Relaxed crystal structures

K2SeBr2Cl4 (I4/m), relaxed in r2SCAN+rVV10:
{"group": "I4/m", "cell": {"a": 6.931, "c": 10.334}, "sites": [["K", "4d", 0, 0.5, 0.25], ["Se", "2a", 0, 0, 0], ["Br", "4e", 0, 0, 0.2494], ["Cl", "8h", 0.1961, 0.2876, 0]]}

KICl2 (P4/mmm), relaxed in r2SCAN+rVV10:
{"group": "P4/mmm", "cell": {"a": 4.082, "c": 8.26}, "sites": [["I", "1a", 0, 0, 0], ["K", "1d", 0.5, 0.5, 0.5], ["Cl", "2g", 0, 0, 0.3114]]}

KBr2Cl (P2/m), relaxed in r2SCAN+rVV10:
{"group": "P2/m", "cell": {"a": 4.517, "b": 4.239, "c": 7.289, "beta": 96.15}, "sites": [["K", "1a", 0, 0, 0], ["Br", "2n", 0.1558, 0.5, 0.6427], ["Cl", "1e", 0.5, 0.5, 0]]}

KBr2Cl (C2/m), relaxed in r2SCAN+rVV10:
{"group": "C2/m", "cell": {"a": 9.107, "b": 8.31, "c": 8.135, "beta": 118.34}, "sites": [["K", "4g", 0, 0.2514, 0], ["Cl", "4i", 0.2716, 0, 0.0652], ["Br", "4i", 0.2468, 0, 0.393], ["Br", "4i", 0.224, 0, 0.6736]]}

KI2Cl (P2/m), relaxed in r2SCAN+rVV10:
{"group": "P2/m", "cell": {"a": 4.437, "b": 4.373, "c": 8.296, "beta": 97.36}, "sites": [["K", "1a", 0, 0, 0], ["I", "2n", 0.1649, 0.5, 0.6514], ["Cl", "1e", 0.5, 0.5, 0]]}

KIBrCl (C2/m), relaxed in r2SCAN+rVV10:
{"group": "C2/m", "cell": {"a": 9.306, "b": 8.197, "c": 8.524, "beta": 119.8}, "sites": [["K", "4g", 0, 0.2561, 0], ["Cl", "4i", 0.285, 0, 0.1065], ["I", "4i", 0.2547, 0, 0.41], ["Br", "4i", 0.2149, 0, 0.6915]]}

KBr2Cl (P2/m), relaxed in PBE0:
{"group": "P2/m", "cell": {"a": 4.524, "b": 4.386, "c": 7.748, "beta": 100.15}, "sites": [["K", "1a", 0, 0, 0], ["Br", "2n", 0.1499, 0.5, 0.6393], ["Cl", "1e", 0.5, 0.5, 0]]}

KICl4 (I4/mcm), relaxed in r2SCAN+rVV10:
{"group": "I4/mcm", "cell": {"a": 7.439, "c": 13.303}, "sites": [["K", "4a", 0, 0, 0.25], ["I", "4d", 0, 0.5, 0], ["Cl", "16l", 0.1707, 0.6707, 0.133]]}

KBr2Cl (P21/m), relaxed in r2SCAN:
{"group": "P2_1/m", "cell": {"a": 6.206, "b": 5.852, "c": 8.214, "beta": 105.51}, "sites": [["K", "2e", 0.2227, 0.25, 0.3948], ["Br", "2e", 0.7159, 0.25, 0.1122], ["Br", "2e", 0.7248, 0.25, 0.8233], ["Cl", "2e", 0.7418, 0.25, 0.4589]]}
